Relaxed structures: amorphous Sb40Ge24Te36

A learned potential made each cell by melting and quenching, and DFT then relaxed it at 0 K.

A cell of the glass, with its volume free (24 Ge, 40 Sb and 36 Te atoms), relaxed in r2SCAN+rVV10:
100
Lattice="14.7599 0 0 0 14.7599 0 0 0 14.7599" pbc="T T T"
Ge 11.764 5.118 0.145
Sb 7.475 7.284 0.305
Te 8.929 12.541 0.276
Te 5.716 9.653 0.395
Te 14.404 11.968 0.629
Ge 4.684 2.777 0.652
Sb 14.187 1.753 0.996
Te 9.304 4.434 0.984
Sb 4.264 13.121 1.01
Te 12.086 14.631 1.035
Ge 11.293 11.291 1.435
Te 10.459 8.679 1.593
Ge 13.831 4.875 1.711
Te 14.008 7.566 1.689
Ge 7.603 10.912 1.915
Sb 2.153 7.486 2.062
Sb 2.33 11.267 2.207
Te 3.562 0.725 2.386
Sb 8.083 0.15 2.631
Te 2.242 4.73 2.633
Sb 10.03 2.285 3.048
Te 7.031 7.162 3.117
Sb 4.587 9.605 3.148
Sb 5.78 12.294 3.32
Ge 9.472 5.79 3.513
Te 6.019 3.848 3.618
Ge 8.869 9.46 3.651
Te 0 1.675 3.758
Te 12.289 4.891 4.038
Te 10.81 11.682 4.122
Sb 5.802 1.087 4.25
Sb 13.876 9.513 4.45
Ge 9.249 13.74 4.826
Sb 14.413 13.814 4.815
Sb 1.742 8.225 4.901
Sb 2.533 13.277 4.912
Sb 8.452 3.706 5.043
Sb 0.859 5.422 5.176
Ge 12.456 7.291 5.261
Te 11.242 0.697 5.481
Te 9.963 7.714 5.889
Sb 5.041 6.346 6.106
Sb 2.869 1.105 6.309
Te 7.552 10.604 6.307
Sb 6.691 13.376 6.271
Sb 2.99 4.422 6.946
Te 13.599 10.599 7.05
Ge 0.421 0.308 7.087
Ge 10.35 10.255 7.233
Sb 2.424 11.603 7.261
Te 13.63 6.39 7.454
Te 4.187 8.543 7.705
Sb 7.225 5.326 7.855
Ge 0.522 8.519 7.854
Ge 10.481 0.985 8
Te 13.795 2.296 8.09
Ge 4.751 12.804 8.098
Te 5.715 3.014 8.513
Te 8.032 14.733 8.5
Te 10.292 3.507 8.612
Sb 6.884 9.25 8.788
Ge 1.392 13.564 8.767
Ge 9.634 12.519 8.949
Sb 3.612 0.316 9.003
Te 1.816 5.588 9.249
Te 11.883 14.013 9.376
Ge 10.196 6.419 9.497
Ge 4.084 6.784 9.832
Te 10.008 9.109 9.808
Sb 5.757 11.496 10.254
Sb 2.993 10.217 10.419
Sb 0.479 2.263 10.549
Ge 6.564 5.926 10.498
Sb 13.308 11.03 10.521
Sb 12.723 6.619 10.603
Sb 0.348 8.778 10.648
Ge 0.333 12.982 10.909
Ge 9.622 2.892 11.197
Sb 6.67 2.381 11.295
Te 8.42 12.687 11.369
Ge 13.882 4.354 11.679
Te 9.059 5.507 11.784
Te 6.512 8.282 11.834
Sb 4.765 4.451 11.899
Ge 14.293 0.202 12.161
Sb 3.684 8.086 12.204
Te 2.543 12.373 12.276
Sb 5.119 0.213 12.45
Sb 11.731 14.319 12.902
Sb 9.294 10.559 12.983
Te 11.997 3.164 13.122
Sb 3.03 2.068 13.17
Sb 12.225 11.398 13.217
Te 11.893 7.355 13.255
Te 0.843 5.263 13.474
Ge 14.566 7.778 13.793
Sb 1.25 0.013 14.277
Te 6.901 1.5 14.315
Sb 1.59 10.26 14.318
Te 5.123 5.582 14.501

A cell of the glass, with its volume free (24 Ge, 40 Sb and 36 Te atoms), relaxed in r2SCAN+rVV10:
100
Lattice="14.6567 0 0 0 14.6567 0 0 0 14.6567" pbc="T T T"
Sb 7.49 1.788 0.02
Ge 11.863 1.245 0.107
Ge 9.648 5.573 0.116
Te 14.075 7.781 0.118
Te 7.504 11.256 0.128
Sb 3.283 14.643 0.133
Ge 8.642 7.924 0.225
Sb 13.838 14.134 0.609
Sb 6.303 6.721 0.939
Sb 1.913 6.864 1.051
Sb 12.124 5.126 1.18
Sb 10.788 9.223 1.39
Sb 1.395 4.039 1.622
Sb 0.893 10.983 1.58
Sb 4.283 3.867 2.046
Te 7.885 4.649 2.061
Te 4.934 10.023 2.22
Te 11.211 2.584 2.274
Te 10.148 13.662 2.276
Te 6.173 14.399 2.284
Sb 0.55 0.852 2.702
Sb 2.391 13.249 2.756
Te 13.114 11.278 2.949
Sb 8.996 10.912 2.972
Te 11.237 7.131 3.238
Ge 6.201 7.954 3.267
Sb 2.389 9.15 3.314
Sb 4.26 1.371 3.603
Ge 14.653 4.579 4.014
Ge 8.164 14.138 4.153
Te 8.451 2.153 4.545
Sb 13.223 0.02 4.59
Te 4.298 6.643 4.63
Ge 8.288 8.557 4.558
Te 0.079 7.163 4.756
Sb 5.748 11.839 4.935
Ge 12.518 9.588 5.121
Te 10.535 11.434 5.345
Sb 0.487 12.672 5.267
Te 12.166 3.802 5.4
Te 1.651 3.393 5.745
Te 8.5 6.075 5.826
Te 3.217 10.547 5.849
Sb 5.979 2.136 5.857
Ge 5.962 4.937 5.941
Te 7.067 9.867 6.607
Sb 14.033 1.867 6.685
Ge 4.344 8.227 6.944
Te 6.003 13.905 6.996
Ge 10.158 2.752 7.077
Sb 13.5 11.214 7.097
Te 1.993 14.41 7.056
Te 10.689 0.146 7.212
Sb 1.651 7.409 7.22
Sb 11.696 7.868 7.459
Sb 13.205 5.426 7.579
Sb 8.978 7.474 8.284
Ge 8.104 12.523 8.261
Te 5.086 5.264 8.428
Ge 0.312 9.439 8.371
Sb 3.461 12.48 8.599
Te 7.926 2.729 8.924
Sb 4.143 2.343 9.088
Ge 8.969 0.158 9.272
Te 11.815 3.666 9.341
Te 10.668 11.221 9.49
Te 14.056 13.695 9.651
Sb 2.241 5.969 9.845
Ge 1.791 10.764 9.822
Te 1.568 3.165 9.919
Sb 12.904 8.721 9.959
Te 3.732 8.966 10.065
Sb 9.492 5.256 10.264
Te 6.644 11.414 10.314
Sb 3.44 14.353 10.758
Ge 6.091 2.754 10.92
Te 14.192 6.237 10.872
Te 7.015 7.041 11.059
Ge 12.001 12.901 11.073
Te 10.669 0.485 11.342
Ge 8.898 10.897 11.505
Ge 1.032 13.805 11.684
Te 6.906 0.564 12.098
Te 10.963 7.077 12.099
Sb 0.76 11.159 12.241
Ge 0.809 8.11 12.47
Ge 8.755 8.496 12.454
Sb 6.293 4.694 12.812
Sb 4.707 8.836 12.75
Sb 4.852 12.98 12.912
Sb 9.032 3.667 12.972
Sb 3.012 6.485 13.031
Te 12.694 3.285 13.198
Sb 0.969 3.318 13.314
Te 12.068 11.552 13.372
Ge 9.469 12.348 13.469
Ge 0.935 0.619 13.644
Sb 3.053 10.874 13.881
Sb 4.307 2.698 14.11
Ge 9.641 0.032 14.426

A cell of the glass, with its volume free (24 Ge, 40 Sb and 36 Te atoms), relaxed in r2SCAN+rVV10:
100
Lattice="14.6269 0 0 0 14.6269 0 0 0 14.6269" pbc="T T T"
Sb 6.474 14.268 0.047
Te 10.553 0.021 0.207
Sb 11.786 3.533 0.418
Sb 14.481 0.057 0.599
Sb 8.7 12.437 0.684
Te 3.425 3.475 0.899
Ge 3.49 9.905 0.936
Te 7.532 6.631 1.178
Sb 2.544 14.011 1.41
Sb 0.244 6.376 1.627
Te 5.996 10.755 1.736
Te 14.217 2.631 1.829
Te 7.372 2.942 1.767
Sb 11.84 11.578 1.789
Te 11.976 5.84 1.953
Te 3.544 7.299 2.14
Ge 9.224 1.045 2.248
Sb 13.6 9.258 2.33
Ge 13.509 13.435 2.825
Ge 6.838 8.529 2.993
Sb 5.46 13.995 3.1
Ge 8.792 5.104 3.208
Te 9.371 9.535 3.191
Sb 1.472 10.181 3.46
Ge 5.829 1.955 3.746
Te 10.821 2.469 3.743
Te 8.211 13.659 3.756
Sb 2.165 1.526 3.962
Sb 3.942 3.899 3.955
Sb 0.815 5.375 4.307
Ge 12.49 0.478 4.401
Ge 9.697 7.376 4.632
Sb 0.405 12.443 4.918
Sb 2.077 7.853 5.189
Te 5.283 10.99 5.43
Te 12.174 7.727 5.468
Sb 12.476 11.224 5.466
Sb 12.849 4.963 5.632
Ge 8.085 10.974 5.622
Te 14.468 1.716 5.666
Te 7.608 4.76 5.703
Sb 7.552 1.938 5.79
Sb 5.345 8.155 5.817
Te 3.651 14.457 5.754
Sb 11.073 13.766 6.22
Sb 4.49 4.822 6.643
Te 8.206 8.372 6.939
Te 1.859 3.885 7.482
Te 10.849 2.082 7.623
Te 0.608 7.793 7.557
Te 8.113 12.791 7.786
Sb 5.47 2.469 7.888
Ge 5.443 12.467 7.872
Ge 2.019 14.333 8.027
Sb 1.944 10.237 8.075
Ge 4.235 8.702 8.214
Te 12.827 10.847 8.275
Ge 12.523 13.453 8.425
Sb 13.237 5.05 8.634
Te 10.538 5.68 8.836
Ge 2.977 1.894 8.881
Ge 14.403 0.346 8.973
Sb 8.671 1.524 9.322
Ge 12.889 2.365 9.281
Sb 7.286 4.092 9.447
Sb 8.594 10.066 9.39
Te 5.71 10.399 9.67
Sb 4.475 6.64 9.862
Sb 1.811 5.483 10.065
Sb 2.988 12.887 10.23
Te 10.98 13.667 10.543
Te 5.732 14.553 10.814
Sb 1.452 10.304 10.856
Te 13.427 8.208 10.96
Te 8.195 7.702 11.123
Sb 3.253 3.226 11.169
Sb 0.53 13.875 11.348
Ge 10.778 6.556 11.391
Ge 3.337 8.398 11.55
Sb 12.193 1.407 11.752
Ge 9.602 2.058 11.772
Sb 11.459 10.275 11.972
Sb 6.441 3.822 12.243
Te 8.642 11.524 12.534
Ge 7.301 1.233 12.588
Sb 1.131 1.837 12.553
Te 13.06 4.57 12.699
Ge 5.567 12.525 12.719
Te 9.251 4.457 12.854
Te 2.045 6.528 12.95
Te 5.114 9.036 13.393
Ge 13.606 7.363 13.506
Ge 8.28 8.959 13.589
Te 2.944 12.371 13.668
Sb 13.059 12.002 13.758
Sb 3.613 1.08 13.991
Te 11.022 8.492 14.155
Sb 4.759 6.222 14.427
Te 0.237 9.912 14.404
Ge 0.892 4.123 14.58

A cell of the glass, with its volume free (24 Ge, 40 Sb and 36 Te atoms), relaxed in r2SCAN+rVV10:
100
Lattice="14.6595 0 0 0 14.6595 0 0 0 14.6595" pbc="T T T"
Te 8.25 13.261 0.235
Te 11.574 8.606 0.348
Te 2.059 8.597 0.402
Ge 5.584 12.987 0.535
Sb 5.585 6.405 0.608
Sb 8.81 9.225 0.716
Te 12.519 12.871 0.66
Sb 0.176 10.929 0.762
Ge 12.428 2.797 0.905
Sb 2.88 14.483 1.278
Sb 0.297 1.481 1.449
Sb 9.751 4.854 1.372
Te 5.662 10.458 1.495
Sb 8.186 2.468 2.02
Sb 5.369 3.355 1.979
Sb 14.565 6.807 2.035
Ge 2.041 5.104 2.112
Sb 7.894 6.903 2.202
Te 11.292 1.108 2.696
Ge 3.99 6.542 2.799
Sb 9.392 13.093 2.804
Ge 13.601 14.063 2.868
Te 1.357 12.033 3.192
Sb 3.356 9.101 3.336
Sb 1.316 3.017 3.718
Te 12.543 5.559 3.82
Sb 3.888 1.615 3.858
Te 8.734 10.473 3.86
Te 7.371 0.007 4.147
Te 12.622 9.955 4.321
Sb 5.685 5.27 4.491
Te 8.649 3.551 4.631
Sb 5.998 12.15 4.665
Sb 11.477 2.832 5.074
Te 1.296 7.931 5.093
Sb 11.841 12.649 5.294
Ge 0.423 10.506 5.381
Sb 5.243 9.324 5.559
Te 14.31 0.875 5.719
Te 9.089 7.177 5.668
Sb 3.526 13.427 5.716
Sb 4.462 3.292 6.188
Ge 13.688 6.156 6.216
Ge 9.697 11.202 6.208
Te 1.83 4.406 6.648
Ge 12.466 8.467 6.572
Te 10.389 0.526 6.681
Sb 6.516 6.93 6.81
Sb 3.193 10.656 7.041
Te 7.381 12.266 7.207
Sb 14.015 12.823 7.226
Ge 7.387 0.389 7.256
Te 11.737 4.643 7.57
Sb 10.048 8.956 7.648
Te 4.544 0.137 7.938
Sb 0.942 2.031 7.939
Ge 1.735 8.558 8.3
Te 13.89 9.91 8.303
Sb 8.096 3.831 8.409
Te 3.845 6.54 8.734
Ge 11.605 1.138 8.947
Ge 13.257 2.975 8.922
Te 6.566 9.382 9.38
Ge 12.476 13.526 9.383
Sb 4.594 11.438 9.467
Sb 5.544 3.591 9.667
Te 10.524 11.857 9.684
Te 9.199 6.194 9.831
Te 1.737 13.337 9.765
Ge 9.552 2.125 9.957
Te 14.637 6.047 10.023
Ge 2.343 4.675 10.074
Te 8.116 14.568 10.12
Ge 4.786 7.909 10.849
Sb 11.607 7.971 10.789
Te 2.669 9.713 10.767
Ge 6.063 1.312 11.031
Ge 14.18 13.109 11.14
Ge 13.421 3.879 11.291
Te 0.834 2.2 11.769
Sb 3.785 14.6 11.814
Ge 7.979 6.332 12.153
Sb 11.054 10.414 12.217
Te 13.917 10.687 12.173
Ge 9.937 3.032 12.254
Sb 5.961 4.56 12.37
Te 5.617 12.56 12.529
Te 2.917 5.755 12.636
Sb 0.579 7.404 12.671
Sb 7.89 8.949 12.685
Te 7.539 2.275 13.245
Ge 11.682 6.742 13.157
Ge 9.768 5.234 13.431
Sb 14.238 14.595 13.406
Te 11.403 1.23 13.513
Sb 5.098 8.886 13.79
Te 1.929 12.705 13.861
Sb 13.768 5.385 14.196
Sb 4.159 1.844 14.317
Sb 1.775 3.564 14.385

A cell of the glass, with its volume free (24 Ge, 40 Sb and 36 Te atoms), relaxed in r2SCAN+rVV10:
100
Lattice="14.7188 0 0 0 14.7188 0 0 0 14.7188" pbc="T T T"
Ge 5.807 3.588 0.221
Sb 8.187 0.13 0.261
Te 13.392 2.111 0.339
Sb 9.597 8.255 0.29
Sb 4.597 11.639 0.606
Ge 8.505 10.734 0.742
Sb 1.591 3.502 1.089
Te 13.731 12.609 1.082
Ge 10.589 14.337 1.241
Te 9.634 3.983 1.362
Te 12.578 6.023 1.423
Te 6.464 7.039 1.949
Ge 0.243 6.793 2.006
Sb 7.53 2.241 2.118
Te 4.114 4.139 2.183
Ge 9.777 12.282 2.282
Sb 11.485 1.637 2.742
Sb 6.967 9.721 2.713
Te 1.603 0.962 2.826
Sb 0.635 9.283 2.906
Te 5.823 14.021 2.98
Te 3.228 8.363 3.486
Sb 10.224 7.213 3.601
Sb 11.613 10.852 3.554
Sb 4.344 10.989 3.598
Sb 13.015 4.308 3.905
Ge 8.211 13.353 3.934
Te 1 5.19 3.987
Sb 13.632 0.109 4.108
Sb 7.804 5.712 4.113
Te 9.099 1.119 4.467
Te 1.416 12.24 4.5
Sb 9.207 9.654 4.744
Sb 5.454 1.559 4.908
Te 14.056 8.64 5.32
Sb 2.579 1.754 5.374
Sb 11.984 12.745 5.69
Sb 11.786 6.18 5.84
Te 6.825 7.787 5.916
Te 13.615 2.194 6.133
Te 5.236 4.374 6.225
Ge 7.734 12.777 6.281
Ge 2.372 13.946 6.286
Te 9.787 4.283 6.596
Sb 5.654 11.099 6.591
Sb 14.48 11.298 6.747
Ge 10.899 1.816 6.945
Sb 3.918 6.92 6.873
Ge 6.318 0.046 6.991
Te 10.545 9.426 7.44
Ge 9.969 12.109 7.424
Ge 4.401 13.282 7.529
Te 2.338 9.653 7.769
Te 1.476 5.529 7.926
Te 0.574 13.861 8.184
Sb 8.275 7.943 8.435
Te 7.661 1.761 8.457
Ge 0.211 7.943 8.576
Ge 6.136 3.963 8.743
Ge 13.546 3.97 8.988
Sb 7.209 10.551 9.075
Te 12.273 6.378 9.351
Te 11.468 2.24 9.637
Te 4.995 7.101 9.638
Te 3.886 2.692 9.661
Ge 10.145 4.674 9.748
Sb 11.1 12.961 9.737
Sb 13.07 10.793 9.785
Sb 3.322 13.622 9.907
Sb 2.685 10.811 10.385
Sb 2.681 5.277 10.548
Ge 5.134 9.683 10.534
Te 6.118 13.67 10.77
Sb 11.08 8.945 11.037
Ge 6.223 1.631 11.318
Te 0.941 8.025 11.276
Sb 9.308 11.34 11.362
Te 14.653 3.839 11.513
Sb 7.201 5.351 11.673
Te 14.508 14.346 11.72
Ge 13.735 11.86 12.112
Sb 8.297 7.972 12.425
Ge 12.287 2.646 12.54
Te 9.06 1.438 12.61
Te 10.943 5.034 12.582
Ge 14.118 6.346 12.772
Ge 6.155 9.513 12.763
Te 4.838 5.377 13.133
Sb 2.492 2.341 13.214
Sb 2.767 12.487 13.271
Ge 8.738 3.949 13.55
Sb 11.411 11.699 13.493
Sb 7.046 11.979 13.511
Sb 12.173 8.919 13.745
Te 4.948 1.222 13.952
Sb 0.56 10.804 14.036
Ge 12.33 14.325 14.202
Sb 1.146 14.697 14.197
Te 1.591 6.318 14.505
Te 4.288 8.958 14.506

A cell of the glass, with its volume free (24 Ge, 40 Sb and 36 Te atoms), relaxed in r2SCAN+rVV10:
100
Lattice="14.8102 0 0 0 14.8102 0 0 0 14.8102" pbc="T T T"
Te 8.421 3.633 0.133
Sb 9.325 10.915 0.429
Sb 11.74 5.225 1.112
Ge 9.95 7.212 1.22
Te 3.699 7.928 1.326
Ge 6.91 10.154 1.4
Ge 0.541 0.074 1.535
Ge 13.512 1.732 1.543
Sb 1.087 4.999 1.514
Sb 14.436 12.375 1.476
Sb 11.26 0.267 1.615
Sb 14.212 8.85 1.604
Sb 4.798 11.82 1.566
Sb 3.531 3.623 2.13
Sb 7.595 6.449 2.209
Te 5.849 1.358 2.485
Te 10.685 9.141 2.891
Te 8.274 12.996 3.041
Sb 3.093 10.122 3.153
Ge 14.221 3.317 3.361
Sb 0.568 7.015 3.459
Sb 7.859 8.963 3.671
Te 12.706 12.657 3.685
Sb 12.817 5.603 3.808
Sb 5.584 13.525 3.801
Te 1.727 0.045 3.87
Sb 9.596 2.548 3.858
Te 4.508 5.612 3.851
Ge 1.796 2.674 3.992
Te 9.239 5.338 4.258
Ge 7.081 2.104 4.695
Sb 14.001 10.516 4.983
Sb 4.696 8.93 5.249
Ge 9.466 14.169 5.183
Te 13.331 1.472 5.375
Sb 1.766 11.919 5.411
Sb 5.506 3.926 5.983
Te 6.186 11.221 5.989
Sb 11.193 3.113 6.289
Te 7.117 0.105 6.386
Te 11.171 7.963 6.407
Sb 7.088 6.304 6.535
Te 2.523 2.603 6.558
Te 14.37 5.132 6.95
Ge 2.78 9.942 6.877
Te 10.082 12.012 6.984
Ge 12.249 10.358 7.066
Ge 8.765 9.573 7.275
Ge 14.74 2.568 7.447
Sb 2.367 5.657 7.379
Te 0.859 8.301 7.377
Te 3.057 13.538 7.542
Te 10.293 1.03 7.929
Te 5.137 7.458 8.352
Te 14.073 13.153 8.519
Sb 8.492 5.038 8.679
Te 5.843 2.382 8.797
Ge 10.414 6.978 8.764
Ge 3.551 11.302 8.789
Sb 6.202 10.69 8.93
Ge 12.449 0.344 9.267
Ge 12.26 11.057 9.518
Te 7.333 13.226 9.52
Sb 12.198 5.194 9.625
Te 9.742 9.251 9.893
Ge 13.917 2.32 10.002
Sb 14.567 9.491 9.959
Te 2.349 4.878 10.121
Ge 4.897 4.18 10.437
Sb 4.974 14.455 10.428
Te 1.41 0.96 10.532
Sb 6.618 6.3 10.599
Sb 14.238 6.809 10.897
Ge 0.384 13.328 11.003
Te 11.017 13.79 11.026
Sb 2.197 10.884 11.097
Te 8.502 1.917 11.217
Te 3.725 8.371 11.523
Te 10.803 5.117 12.15
Sb 5.91 10.144 12.115
Ge 8.192 4.363 12.326
Ge 6.335 0.948 12.369
Sb 12.22 1.804 12.37
Ge 13.206 14.146 12.495
Sb 12.157 8.073 12.577
Te 4.324 12.456 12.662
Te 13.853 10.365 12.833
Ge 1.799 2.391 12.93
Te 4.842 3.104 12.88
Te 8.316 12.312 12.956
Sb 0.912 6.234 13.724
Sb 9.26 8.427 13.748
Sb 9.658 1.242 14.117
Te 14.047 3.066 14.148
Sb 6.281 8.288 14.395
Sb 1.582 8.977 14.406
Sb 12.151 12.884 14.648
Sb 7.198 14.383 14.596
Te 2.53 0.498 14.713
Ge 13.332 6.98 14.722
